Relaxed surfaces of Pr13In4As10 (Immm)

Miller indices refer to the conventional cell with roughly a = 4.5 Å, b = 4.2 Å, c = 82.5 Å. A slab's termination, or an adsorbate's site, needn't be the most stable one. Unless it was free, the lattice is the bulk crystal's, which may come from another functional.

A (001) slab (10 As, 4 In and 13 Pr atoms), relaxed in RPBE with the first 23 atoms held:
27
Lattice="4.3303 0 0 0 4.4541 0 0 0 54.2564" pbc="T T F"
Pr 0 2.227 6.685
In 2.165 0 7.388
In 2.165 2.227 9.205
Pr 0 0 10.613
In 2.165 2.227 12.034
In 2.165 0 13.836
Pr 0 2.227 14.696
As 0 2.227 17.647
Pr 2.165 0 17.747
As 2.165 0 20.7
Pr 0 2.227 20.771
Pr 2.165 0 23.809
As 0 2.227 23.779
As 2.165 0 26.842
Pr 0 2.227 26.859
Pr 2.165 0 29.909
As 0 2.227 29.906
As 2.165 0 32.968
Pr 0 2.227 32.964
Pr 2.165 0 36.015
As 0 2.227 36.032
As 2.165 0 39.094
Pr 0 2.227 39.065
Pr 2.165 0 42.145
As 0 2.227 42.142
Pr 0 2.227 45.09
As 2.165 0 45.238

A (001) slab with H added as an adsorbate (20 As, 1 H, 8 In and 26 Pr atoms), relaxed in RPBE with the first 48 atoms held:
55
Lattice="4.3303 4.4541 0 -4.3303 4.4541 0 0 0 54.2564" pbc="T T F"
As -2.165 4.454 6.534
As 2.165 4.454 6.534
Pr 0 2.227 6.658
Pr 0 6.681 6.658
As 0 2.227 9.583
As 0 6.681 9.583
Pr -2.165 4.454 9.654
Pr 2.165 4.454 9.654
Pr 0 2.227 12.692
As -2.165 4.454 12.662
As 2.165 4.454 12.662
Pr 0 6.681 12.692
As 0 2.227 15.725
Pr -2.165 4.454 15.742
Pr 2.165 4.454 15.742
As 0 6.681 15.725
Pr 0 2.227 18.792
As -2.165 4.454 18.789
As 2.165 4.454 18.789
Pr 0 6.681 18.792
Pr -2.165 4.454 21.847
Pr 2.165 4.454 21.847
As 0 2.227 21.851
As 0 6.681 21.851
Pr 0 2.227 24.898
As -2.165 4.454 24.915
As 2.165 4.454 24.915
Pr 0 6.681 24.898
Pr -2.165 4.454 27.948
Pr 2.165 4.454 27.948
As 0 2.227 27.977
As 0 6.681 27.977
Pr 0 2.227 30.986
Pr 0 6.681 30.986
As -2.165 4.454 31.056
As 2.165 4.454 31.056
Pr -2.165 4.454 34.009
Pr 2.165 4.454 34.009
As 0 2.227 34.109
As 0 6.681 34.109
Pr 0 2.227 37.06
Pr 0 6.681 37.06
In -2.165 4.454 37.92
In 2.165 4.454 37.92
In -2.165 2.227 39.722
In 2.165 2.227 39.722
Pr 0 0 41.143
Pr 0 4.454 41.143
In -2.165 2.227 42.603
In 2.165 2.227 42.603
In -1.694 4.454 44.389
In 1.694 4.454 44.389
Pr 0 1.819 45.228
Pr 0 7.089 45.227
H 0 0 46.607

A (001) slab (20 As, 8 In and 26 Pr atoms), relaxed in RPBE with the first 48 atoms held:
54
Lattice="4.3303 4.4541 0 -4.3303 4.4541 0 0 0 54.2564" pbc="T T F"
As -2.165 4.454 6.534
As 2.165 4.454 6.534
Pr 0 2.227 6.658
Pr 0 6.681 6.658
As 0 2.227 9.583
As 0 6.681 9.583
Pr -2.165 4.454 9.654
Pr 2.165 4.454 9.654
Pr 0 2.227 12.692
As -2.165 4.454 12.662
As 2.165 4.454 12.662
Pr 0 6.681 12.692
As 0 2.227 15.725
Pr -2.165 4.454 15.742
Pr 2.165 4.454 15.742
As 0 6.681 15.725
Pr 0 2.227 18.792
As -2.165 4.454 18.789
As 2.165 4.454 18.789
Pr 0 6.681 18.792
Pr -2.165 4.454 21.847
Pr 2.165 4.454 21.847
As 0 2.227 21.851
As 0 6.681 21.851
Pr 0 2.227 24.898
As -2.165 4.454 24.915
As 2.165 4.454 24.915
Pr 0 6.681 24.898
Pr -2.165 4.454 27.948
Pr 2.165 4.454 27.948
As 0 2.227 27.977
As 0 6.681 27.977
Pr 0 2.227 30.986
Pr 0 6.681 30.986
As -2.165 4.454 31.056
As 2.165 4.454 31.056
Pr -2.165 4.454 34.009
Pr 2.165 4.454 34.009
As 0 2.227 34.109
As 0 6.681 34.109
Pr 0 2.227 37.06
Pr 0 6.681 37.06
In -2.165 4.454 37.92
In 2.165 4.454 37.92
In -2.165 2.227 39.722
In 2.165 2.227 39.722
Pr 0 0 41.143
Pr 0 4.454 41.143
In -2.165 2.227 42.555
In 2.165 2.227 42.555
In -2.166 4.454 44.373
In 2.166 4.454 44.373
Pr 0 2.228 45.079
Pr 0 6.68 45.078

A (112) slab (30 As, 12 In and 39 Pr atoms), relaxed in RPBE with the first 27 atoms held:
81
Lattice="6.2121 0 0 -0.0875 41.763 0 0 0 24.3694" pbc="T T F"
In 4.703 3.099 10.876
Pr 1.597 3.956 10.94
As 1.597 6.899 11.16
Pr 4.703 6.999 11.167
As 4.703 9.944 11.386
Pr 1.597 10.014 11.392
As 1.597 13.014 11.615
Pr 4.703 13.044 11.618
Pr 1.597 16.085 11.844
As 4.703 16.068 11.843
As 1.597 19.124 12.071
Pr 4.703 19.128 12.071
In 0 40.115 12.079
Pr 3.106 41.532 12.185
In 0.088 1.187 12.29
Pr 1.597 22.174 12.298
As 4.703 22.177 12.299
As 1.597 25.233 12.526
Pr 4.703 25.216 12.525
Pr 1.597 28.257 12.752
As 4.703 28.287 12.754
Pr 4.703 31.287 12.978
As 1.597 31.358 12.983
Pr 1.597 34.303 13.202
As 4.703 34.402 13.21
Pr 4.703 37.345 13.429
In 1.597 38.203 13.493
In 0.852 3.216 7.797
Pr 4.129 4.253 7.865
As 4.567 7.139 8.044
Pr 1.469 7.264 8.247
As 1.534 10.182 8.297
Pr 4.648 10.239 8.454
As 4.677 13.241 8.522
Pr 1.576 13.269 8.677
As 1.584 16.295 8.759
Pr 4.694 16.303 8.902
In 2.336 40.241 8.919
As 4.696 19.349 8.985
Pr 5.88 0.197 9.094
Pr 1.593 19.345 9.127
In 2.781 1.391 9.187
As 1.591 22.403 9.216
Pr 4.7 22.387 9.354
As 4.696 25.456 9.439
Pr 1.592 25.426 9.581
As 1.583 28.504 9.663
Pr 4.693 28.457 9.811
As 4.671 31.56 9.887
Pr 1.57 31.479 10.035
As 1.531 34.583 10.086
Pr 1.303 37.493 10.246
Pr 4.637 34.441 10.27
In 4.317 38.576 10.394
In 1.982 2.726 13.975
Pr 4.997 3.809 14.123
Pr 1.663 6.86 14.099
As 4.768 6.718 14.283
Pr 4.73 9.822 14.334
As 1.628 9.742 14.482
Pr 1.607 12.845 14.559
As 4.716 12.797 14.706
Pr 4.707 15.875 14.788
As 1.604 15.846 14.931
Pr 1.6 18.914 15.015
As 4.708 18.899 15.154
Pr 4.707 21.956 15.242
In 3.519 39.91 15.182
Pr 0.42 41.104 15.275
As 1.604 21.952 15.384
In 3.964 1.06 15.45
Pr 1.605 24.998 15.468
As 4.716 25.007 15.61
Pr 4.724 28.032 15.692
As 1.623 28.06 15.848
Pr 1.652 31.063 15.915
As 4.766 31.119 16.072
Pr 4.83 34.038 16.122
As 1.732 34.163 16.326
Pr 2.171 37.049 16.504
In 5.448 38.085 16.573

A (112) slab with H added as an adsorbate (30 As, 1 H, 12 In and 39 Pr atoms), relaxed in RPBE with the first 50 atoms held:
82
Lattice="6.2121 0 0 -0.0875 41.763 0 0 0 24.3694" pbc="T T F"
In 0.852 3.216 6.547
Pr 4.129 4.253 6.615
As 4.567 7.139 6.794
Pr 1.469 7.264 6.997
As 1.534 10.182 7.047
Pr 4.648 10.239 7.204
As 4.677 13.241 7.272
Pr 1.576 13.269 7.427
As 1.584 16.295 7.509
Pr 4.694 16.303 7.652
As 4.696 19.349 7.735
In 2.336 40.241 7.669
Pr 5.88 0.197 7.844
In 2.781 1.391 7.937
Pr 1.593 19.345 7.877
As 1.591 22.403 7.966
Pr 4.7 22.387 8.104
As 4.696 25.456 8.189
Pr 1.592 25.426 8.331
As 1.583 28.504 8.413
Pr 4.693 28.457 8.561
As 4.671 31.56 8.637
Pr 1.57 31.479 8.785
As 1.531 34.583 8.836
Pr 4.637 34.441 9.02
Pr 1.303 37.493 8.996
In 4.317 38.576 9.144
In 4.703 3.099 9.626
Pr 1.597 3.956 9.69
As 1.597 6.899 9.91
Pr 4.703 6.999 9.917
As 4.703 9.944 10.136
Pr 1.597 10.014 10.142
As 1.597 13.014 10.365
Pr 4.703 13.044 10.368
Pr 1.597 16.085 10.594
As 4.703 16.068 10.593
As 1.597 19.124 10.821
Pr 4.703 19.128 10.821
In 0 40.115 10.829
Pr 3.106 41.532 10.935
In 0.088 1.187 11.04
Pr 1.597 22.174 11.048
As 4.703 22.177 11.049
As 1.597 25.233 11.276
Pr 4.703 25.216 11.275
Pr 1.597 28.257 11.502
As 4.703 28.287 11.504
Pr 4.703 31.287 11.728
As 1.597 31.358 11.733
Pr 1.665 34.35 11.948
As 4.781 34.304 11.904
Pr 4.832 37.244 12.175
In 1.739 38.17 12.308
In 2.028 2.721 12.723
Pr 5.035 3.839 12.855
Pr 1.673 6.87 12.851
As 4.776 6.736 13.042
Pr 4.733 9.829 13.085
As 1.632 9.749 13.236
Pr 1.608 12.848 13.31
As 4.717 12.802 13.458
Pr 4.707 15.878 13.538
As 1.605 15.848 13.68
Pr 1.599 18.918 13.766
In 3.751 39.895 13.833
As 4.708 18.899 13.903
Pr 4.706 21.962 13.994
Pr 0.618 41.19 13.952
In 4.103 1.062 14.138
As 1.605 21.95 14.13
H 4.135 36.262 14.139
Pr 1.604 25.008 14.22
As 4.715 25 14.357
Pr 4.723 28.048 14.446
As 1.626 28.055 14.588
Pr 1.656 31.087 14.669
As 4.766 31.102 14.808
Pr 4.841 34.083 14.827
As 1.734 34.15 15.086
Pr 2.388 37.01 15.318
In 5.683 38.329 15.468

A (112) slab with H added as an adsorbate (30 As, 1 H, 12 In and 39 Pr atoms), relaxed in RPBE with the first 50 atoms held:
82
Lattice="6.2121 0 0 -0.0875 41.763 0 0 0 24.3694" pbc="T T F"
In 0.852 3.216 6.547
Pr 4.129 4.253 6.615
As 4.567 7.139 6.794
Pr 1.469 7.264 6.997
As 1.534 10.182 7.047
Pr 4.648 10.239 7.204
As 4.677 13.241 7.272
Pr 1.576 13.269 7.427
As 1.584 16.295 7.509
Pr 4.694 16.303 7.652
As 4.696 19.349 7.735
In 2.336 40.241 7.669
Pr 5.88 0.197 7.844
In 2.781 1.391 7.937
Pr 1.593 19.345 7.877
As 1.591 22.403 7.966
Pr 4.7 22.387 8.104
As 4.696 25.456 8.189
Pr 1.592 25.426 8.331
As 1.583 28.504 8.413
Pr 4.693 28.457 8.561
As 4.671 31.56 8.637
Pr 1.57 31.479 8.785
As 1.531 34.583 8.836
Pr 4.637 34.441 9.02
Pr 1.303 37.493 8.996
In 4.317 38.576 9.144
In 4.703 3.099 9.626
Pr 1.597 3.956 9.69
As 1.597 6.899 9.91
Pr 4.703 6.999 9.917
As 4.703 9.944 10.136
Pr 1.597 10.014 10.142
As 1.597 13.014 10.365
Pr 4.703 13.044 10.368
Pr 1.597 16.085 10.594
As 4.703 16.068 10.593
As 1.597 19.124 10.821
Pr 4.703 19.128 10.821
In 0 40.115 10.829
Pr 3.106 41.532 10.935
In 0.088 1.187 11.04
Pr 1.597 22.174 11.048
As 4.703 22.177 11.049
As 1.597 25.233 11.276
Pr 4.703 25.216 11.275
Pr 1.597 28.257 11.502
As 4.703 28.287 11.504
Pr 4.703 31.287 11.728
As 1.597 31.358 11.733
As 4.75 34.343 11.947
Pr 1.646 34.354 11.962
Pr 4.796 37.281 12.052
In 1.685 38.131 12.399
In 2.018 2.701 12.736
Pr 5.026 3.818 12.871
Pr 1.669 6.864 12.851
As 4.775 6.722 13.039
Pr 4.732 9.823 13.085
As 1.631 9.742 13.237
Pr 1.607 12.844 13.309
As 4.717 12.796 13.457
Pr 4.707 15.874 13.538
As 1.604 15.844 13.68
Pr 1.599 18.913 13.766
In 3.73 39.847 13.844
As 4.708 18.894 13.901
Pr 4.706 21.954 13.994
Pr 0.595 41.164 13.974
As 1.603 21.944 14.13
In 4.076 1.029 14.156
Pr 1.604 24.995 14.22
As 4.716 24.995 14.354
Pr 4.72 28.035 14.451
As 1.618 28.035 14.583
Pr 1.653 31.053 14.668
As 4.761 31.084 14.83
As 1.722 34.092 14.971
Pr 4.869 34.078 14.962
In 5.814 38.075 15.102
Pr 2.524 36.855 15.451
H 4.102 35.626 16.51

A (112) slab with H added as an adsorbate (30 As, 1 H, 12 In and 39 Pr atoms), relaxed in RPBE with the first 50 atoms held:
82
Lattice="6.2121 0 0 -0.0875 41.763 0 0 0 24.3694" pbc="T T F"
In 0.852 3.216 6.547
Pr 4.129 4.253 6.615
As 4.567 7.139 6.794
Pr 1.469 7.264 6.997
As 1.534 10.182 7.047
Pr 4.648 10.239 7.204
As 4.677 13.241 7.272
Pr 1.576 13.269 7.427
As 1.584 16.295 7.509
Pr 4.694 16.303 7.652
As 4.696 19.349 7.735
In 2.336 40.241 7.669
Pr 5.88 0.197 7.844
In 2.781 1.391 7.937
Pr 1.593 19.345 7.877
As 1.591 22.403 7.966
Pr 4.7 22.387 8.104
As 4.696 25.456 8.189
Pr 1.592 25.426 8.331
As 1.583 28.504 8.413
Pr 4.693 28.457 8.561
As 4.671 31.56 8.637
Pr 1.57 31.479 8.785
As 1.531 34.583 8.836
Pr 4.637 34.441 9.02
Pr 1.303 37.493 8.996
In 4.317 38.576 9.144
In 4.703 3.099 9.626
Pr 1.597 3.956 9.69
As 1.597 6.899 9.91
Pr 4.703 6.999 9.917
As 4.703 9.944 10.136
Pr 1.597 10.014 10.142
As 1.597 13.014 10.365
Pr 4.703 13.044 10.368
Pr 1.597 16.085 10.594
As 4.703 16.068 10.593
As 1.597 19.124 10.821
Pr 4.703 19.128 10.821
In 0 40.115 10.829
Pr 3.106 41.532 10.935
In 0.088 1.187 11.04
Pr 1.597 22.174 11.048
As 4.703 22.177 11.049
As 1.597 25.233 11.276
Pr 4.703 25.216 11.275
Pr 1.597 28.257 11.502
As 4.703 28.287 11.504
Pr 4.703 31.287 11.728
As 1.597 31.358 11.733
As 4.76 34.344 11.947
Pr 1.665 34.351 11.957
Pr 4.961 37.282 12.063
In 1.854 38.155 12.156
In 2.053 2.683 12.725
Pr 5.05 3.833 12.855
Pr 1.676 6.869 12.851
As 4.78 6.73 13.042
Pr 4.735 9.827 13.085
As 1.634 9.747 13.237
Pr 1.609 12.848 13.309
As 4.718 12.801 13.458
Pr 4.708 15.878 13.538
As 1.605 15.849 13.681
Pr 1.6 18.917 13.765
As 4.709 18.902 13.904
In 3.6 39.847 13.916
Pr 4.706 21.96 13.992
In 4.147 1.021 14.11
As 1.603 21.956 14.134
Pr 0.489 40.848 14.059
Pr 1.605 25.003 14.218
As 4.715 25.012 14.361
Pr 4.723 28.041 14.444
As 1.622 28.068 14.596
Pr 1.649 31.078 14.666
As 4.761 31.131 14.827
Pr 4.844 34.057 14.877
As 1.734 34.182 15.074
Pr 1.954 37.11 15.257
In 5.113 37.815 15.399
H 0.564 39.005 15.693

A (112) slab (30 As, 12 In and 39 Pr atoms), relaxed in RPBE with the first 50 atoms held:
81
Lattice="6.2121 0 0 -0.0875 41.763 0 0 0 24.3694" pbc="T T F"
In 0.852 3.216 6.547
Pr 4.129 4.253 6.615
As 4.567 7.139 6.794
Pr 1.469 7.264 6.997
As 1.534 10.182 7.047
Pr 4.648 10.239 7.204
As 4.677 13.241 7.272
Pr 1.576 13.269 7.427
As 1.584 16.295 7.509
Pr 4.694 16.303 7.652
As 4.696 19.349 7.735
In 2.336 40.241 7.669
Pr 5.88 0.197 7.844
In 2.781 1.391 7.937
Pr 1.593 19.345 7.877
As 1.591 22.403 7.966
Pr 4.7 22.387 8.104
As 4.696 25.456 8.189
Pr 1.592 25.426 8.331
As 1.583 28.504 8.413
Pr 4.693 28.457 8.561
As 4.671 31.56 8.637
Pr 1.57 31.479 8.785
As 1.531 34.583 8.836
Pr 4.637 34.441 9.02
Pr 1.303 37.493 8.996
In 4.317 38.576 9.144
In 4.703 3.099 9.626
Pr 1.597 3.956 9.69
As 1.597 6.899 9.91
Pr 4.703 6.999 9.917
As 4.703 9.944 10.136
Pr 1.597 10.014 10.142
As 1.597 13.014 10.365
Pr 4.703 13.044 10.368
Pr 1.597 16.085 10.594
As 4.703 16.068 10.593
As 1.597 19.124 10.821
Pr 4.703 19.128 10.821
In 0 40.115 10.829
Pr 3.106 41.532 10.935
In 0.088 1.187 11.04
Pr 1.597 22.174 11.048
As 4.703 22.177 11.049
As 1.597 25.233 11.276
Pr 4.703 25.216 11.275
Pr 1.597 28.257 11.502
As 4.703 28.287 11.504
Pr 4.703 31.287 11.728
As 1.597 31.358 11.733
As 4.761 34.334 11.945
Pr 1.654 34.352 11.961
Pr 4.822 37.273 12.085
In 1.718 38.137 12.3
In 2.018 2.704 12.731
Pr 5.025 3.824 12.867
Pr 1.672 6.867 12.851
As 4.777 6.725 13.043
Pr 4.733 9.825 13.085
As 1.632 9.745 13.238
Pr 1.608 12.846 13.309
As 4.718 12.799 13.458
Pr 4.708 15.876 13.538
As 1.605 15.847 13.681
Pr 1.6 18.914 13.765
As 4.71 18.899 13.904
In 3.667 39.871 13.857
Pr 4.708 21.956 13.992
Pr 0.542 41.084 14.001
In 4.073 1.036 14.145
As 1.606 21.951 14.134
Pr 1.609 24.998 14.218
As 4.721 25.004 14.36
Pr 4.733 28.031 14.442
As 1.635 28.058 14.597
Pr 1.675 31.065 14.662
As 4.794 31.112 14.822
Pr 4.889 34.028 14.867
As 1.8 34.161 15.088
In 5.586 38.058 15.25
Pr 2.31 37.03 15.298

A (110) slab (30 As, 12 In and 39 Pr atoms), relaxed in RPBE with the first 27 atoms held:
81
Lattice="6.2121 0 0 -3.106 41.6474 0 0 0 23.322" pbc="T T F"
In 1.684 3.223 10.885
Pr 4.79 4.083 10.885
As 4.79 7.034 10.885
Pr 1.684 7.134 10.885
As 1.684 10.087 10.885
Pr 4.79 10.158 10.885
Pr 1.684 13.196 10.885
As 4.79 13.166 10.885
As 1.684 16.229 10.885
Pr 4.79 16.246 10.885
As -1.422 19.293 10.885
Pr 1.684 19.296 10.885
Pr -1.422 22.351 10.885
As 1.684 22.355 10.885
As -1.422 25.419 10.885
Pr 1.684 25.402 10.885
Pr -1.422 28.452 10.885
As 1.684 28.481 10.885
Pr 1.684 31.49 10.885
As -1.422 31.56 10.885
Pr -1.422 34.513 10.885
As 1.684 34.613 10.885
Pr 1.684 37.564 10.885
In -1.422 38.424 10.885
Pr 0.175 0 12.437
In 3.281 1.421 12.437
In 0.175 40.226 12.437
In 4.061 3.091 7.803
Pr 1.142 4.156 7.768
As 1.557 7.04 7.76
As 4.732 10.094 7.786
As 1.66 13.163 7.783
As 4.778 16.228 7.791
As 1.677 19.291 7.791
As -1.429 22.356 7.791
As 1.672 25.42 7.791
As -1.446 28.484 7.783
As 1.626 31.553 7.786
As -1.548 34.607 7.76
Pr -1.964 37.492 7.768
In 0.955 38.557 7.804
Pr 1.632 10.164 7.938
Pr 4.77 13.203 7.937
Pr 1.676 16.245 7.934
Pr -1.427 19.298 7.933
Pr 1.679 22.35 7.933
Pr -1.431 25.402 7.934
Pr 1.664 28.444 7.937
Pr -1.474 31.483 7.938
Pr 4.671 7.177 7.953
Pr 1.565 34.47 7.952
Pr 2.992 0 9.248
In 6.032 1.437 9.362
In 2.927 40.211 9.362
Pr 4.876 7.22 13.821
Pr 1.718 10.19 13.833
Pr 4.803 13.217 13.833
Pr 1.69 16.254 13.836
Pr -1.419 19.3 13.836
Pr 1.688 22.347 13.836
Pr -1.416 25.393 13.836
Pr 1.697 28.43 13.833
Pr -1.388 31.457 13.833
Pr 1.77 34.428 13.822
Pr 2.037 4.198 14.032
As 1.767 7.104 14.013
As 4.828 10.122 13.989
As 1.7 13.183 13.985
As 4.798 16.237 13.979
As 1.689 19.295 13.978
As -1.417 22.353 13.978
As 1.692 25.41 13.979
As -1.406 28.464 13.985
As 1.722 31.525 13.989
As -1.339 34.543 14.013
Pr -1.069 37.449 14.031
In 5.225 3.117 14.058
In 2.119 38.53 14.059
Pr 4.047 0 15.385
In 1.149 1.494 15.487
In -1.957 40.153 15.487

A (110) slab (30 As, 12 In and 39 Pr atoms), relaxed in RPBE with the first 51 atoms held:
81
Lattice="6.2121 0 0 -3.106 41.6474 0 0 0 23.322" pbc="T T F"
Pr 1.142 4.156 6.518
As 1.557 7.04 6.51
As 4.732 10.094 6.536
As 1.66 13.163 6.533
As 4.778 16.228 6.541
As 1.677 19.291 6.541
As -1.429 22.356 6.541
As 1.672 25.42 6.541
As -1.446 28.484 6.533
As 1.626 31.553 6.536
As -1.548 34.607 6.51
Pr -1.964 37.492 6.518
In 4.061 3.091 6.553
In 0.955 38.557 6.554
Pr 4.671 7.177 6.703
Pr 1.632 10.164 6.688
Pr 4.77 13.203 6.687
Pr 1.676 16.245 6.684
Pr -1.427 19.298 6.683
Pr 1.679 22.35 6.683
Pr -1.431 25.402 6.684
Pr 1.664 28.444 6.687
Pr -1.474 31.483 6.688
Pr 1.565 34.47 6.702
Pr 2.992 0 7.998
In 6.032 1.437 8.112
In 2.927 40.211 8.112
In 1.684 3.223 9.635
Pr 4.79 4.083 9.635
As 4.79 7.034 9.635
Pr 1.684 7.134 9.635
As 1.684 10.087 9.635
Pr 4.79 10.158 9.635
Pr 1.684 13.196 9.635
As 4.79 13.166 9.635
As 1.684 16.229 9.635
Pr 4.79 16.246 9.635
As -1.422 19.293 9.635
Pr 1.684 19.296 9.635
Pr -1.422 22.351 9.635
As 1.684 22.355 9.635
As -1.422 25.419 9.635
Pr 1.684 25.402 9.635
Pr -1.422 28.452 9.635
As 1.684 28.481 9.635
Pr 1.684 31.49 9.635
As -1.422 31.56 9.635
Pr -1.422 34.513 9.635
As 1.684 34.613 9.635
Pr 1.684 37.564 9.635
In -1.422 38.424 9.635
Pr 0.301 0 11.113
In 3.405 1.456 11.28
In 0.299 40.191 11.28
Pr 4.899 7.232 12.573
Pr 1.727 10.197 12.583
Pr 4.807 13.221 12.583
Pr 1.691 16.257 12.586
Pr -1.418 19.3 12.586
Pr 1.688 22.347 12.586
Pr -1.415 25.391 12.586
Pr 1.701 28.426 12.583
Pr -1.379 31.451 12.583
Pr 1.793 34.415 12.573
As 4.84 10.131 12.739
As 1.705 13.189 12.734
As 4.8 16.24 12.729
As 1.691 19.295 12.726
As -1.415 22.352 12.726
As 1.694 25.408 12.728
As -1.401 28.459 12.734
As 1.733 31.516 12.739
In 5.343 3.146 12.806
Pr 2.125 4.221 12.782
As 1.792 7.118 12.768
As -1.314 34.529 12.768
Pr -0.981 37.426 12.782
In 2.237 38.501 12.807
Pr 4.184 0 14.172
In 1.268 1.489 14.212
In -1.838 40.158 14.212

A (110) slab with H added as an adsorbate (30 As, 1 H, 12 In and 39 Pr atoms), relaxed in RPBE with the first 30 atoms held:
82
Lattice="6.2121 0 0 -3.106 41.6474 0 0 0 23.322" pbc="T T F"
In 1.149 1.494 6.585
In -1.957 40.153 6.585
Pr 4.047 0 6.687
In 5.225 3.117 8.014
Pr 2.037 4.198 8.04
Pr -1.069 37.449 8.041
In 2.119 38.53 8.014
As 1.767 7.104 8.059
As 4.828 10.122 8.083
As 1.7 13.183 8.087
As 4.798 16.237 8.093
As 1.689 19.295 8.094
As -1.417 22.353 8.094
As 1.692 25.41 8.093
As -1.406 28.464 8.087
As 1.722 31.525 8.083
As -1.339 34.543 8.059
Pr 1.718 10.19 8.239
Pr 4.803 13.217 8.239
Pr 1.69 16.254 8.236
Pr -1.419 19.3 8.236
Pr 1.688 22.347 8.236
Pr -1.416 25.393 8.236
Pr 1.697 28.43 8.239
Pr -1.388 31.457 8.239
Pr 4.876 7.22 8.251
Pr 1.77 34.428 8.25
Pr 0.175 0 9.635
In 3.281 1.421 9.635
In 0.175 40.226 9.635
Pr 4.802 4.18 11.083
As 1.628 34.502 11.14
Pr 1.651 7.105 11.194
As 4.749 7.122 11.174
As 1.656 10.112 11.187
Pr 4.762 10.189 11.19
Pr 1.668 13.201 11.19
As 4.774 13.203 11.19
As 1.675 16.243 11.188
Pr 4.782 16.255 11.188
As -1.427 19.3 11.189
Pr 1.679 19.297 11.188
Pr -1.425 22.349 11.188
As 1.681 22.347 11.189
As -1.425 25.404 11.188
Pr 1.681 25.391 11.19
Pr -1.426 28.446 11.19
As 1.679 28.443 11.189
As -1.437 31.536 11.184
Pr 1.672 31.46 11.193
Pr -1.462 34.54 11.186
Pr 1.672 37.466 11.215
In 1.712 3.296 11.335
In -1.432 38.421 11.323
In 5.909 1.489 12.637
In 2.793 40.223 12.672
Pr 2.879 0.093 12.773
H 2.375 36.599 13.219
Pr 4.618 7.197 14.11
Pr 1.599 10.175 14.132
Pr 4.751 13.216 14.142
Pr 1.665 16.253 14.14
Pr -1.432 19.302 14.142
Pr 1.676 22.349 14.143
Pr -1.431 25.399 14.142
Pr 1.665 28.442 14.143
Pr -1.47 31.487 14.136
Pr 1.584 34.491 14.07
In 3.956 3.189 14.17
As 1.5 7.054 14.329
As 4.697 10.113 14.287
As 1.639 13.175 14.292
As 4.765 16.236 14.283
As 1.669 19.293 14.282
As -1.435 22.352 14.279
As 1.67 25.408 14.283
As -1.449 28.469 14.283
As 1.632 31.523 14.276
As -1.513 34.568 14.34
Pr 1.016 4.185 14.379
Pr -2.117 37.431 14.371
In 0.767 38.795 14.364

A (110) slab with H added as an adsorbate (30 As, 1 H, 12 In and 39 Pr atoms), relaxed in RPBE with the first 30 atoms held:
82
Lattice="6.2121 0 0 -3.106 41.6474 0 0 0 23.322" pbc="T T F"
In 1.149 1.494 6.585
In -1.957 40.153 6.585
Pr 4.047 0 6.687
In 5.225 3.117 8.014
Pr 2.037 4.198 8.04
Pr -1.069 37.449 8.041
In 2.119 38.53 8.014
As 1.767 7.104 8.059
As 4.828 10.122 8.083
As 1.7 13.183 8.087
As 4.798 16.237 8.093
As 1.689 19.295 8.094
As -1.417 22.353 8.094
As 1.692 25.41 8.093
As -1.406 28.464 8.087
As 1.722 31.525 8.083
As -1.339 34.543 8.059
Pr 1.718 10.19 8.239
Pr 4.803 13.217 8.239
Pr 1.69 16.254 8.236
Pr -1.419 19.3 8.236
Pr 1.688 22.347 8.236
Pr -1.416 25.393 8.236
Pr 1.697 28.43 8.239
Pr -1.388 31.457 8.239
Pr 4.876 7.22 8.251
Pr 1.77 34.428 8.25
Pr 0.175 0 9.635
In 3.281 1.421 9.635
In 0.175 40.226 9.635
Pr 4.791 4.162 11.093
Pr 1.686 37.492 11.077
Pr 1.649 7.099 11.194
As 4.748 7.11 11.174
As 1.656 10.107 11.187
Pr 4.763 10.182 11.19
Pr 1.669 13.197 11.19
As 4.774 13.198 11.19
As 1.676 16.239 11.188
Pr 4.782 16.251 11.189
As -1.426 19.296 11.188
Pr 1.68 19.294 11.188
Pr -1.424 22.345 11.188
As 1.682 22.345 11.188
As -1.423 25.4 11.188
Pr 1.684 25.39 11.19
Pr -1.425 28.442 11.192
As 1.682 28.448 11.188
As -1.43 31.53 11.188
Pr 1.676 31.469 11.211
Pr -1.435 34.539 11.195
As 1.668 34.548 11.18
In 1.695 3.273 11.328
In -1.405 38.398 11.385
In 5.924 1.455 12.668
In 2.786 40.176 12.669
Pr 2.883 0.063 12.798
Pr 4.622 7.189 14.11
Pr 1.601 10.168 14.132
Pr 4.752 13.21 14.141
Pr 1.666 16.248 14.14
Pr -1.431 19.295 14.142
Pr 1.679 22.344 14.142
Pr -1.429 25.389 14.142
Pr 1.671 28.437 14.147
Pr -1.464 31.463 14.143
In 0.651 38.555 14.062
In 3.963 3.16 14.18
As -1.489 34.52 14.213
Pr 1.574 34.511 14.205
As 1.504 7.046 14.327
As 4.7 10.105 14.286
As 1.64 13.168 14.292
As 4.767 16.229 14.282
As 1.67 19.287 14.281
As -1.431 22.343 14.279
As 1.673 25.402 14.28
As -1.438 28.448 14.279
As 1.645 31.513 14.304
Pr 1.024 4.171 14.375
Pr -2.261 37.309 14.5
H 2.358 36.163 15.626
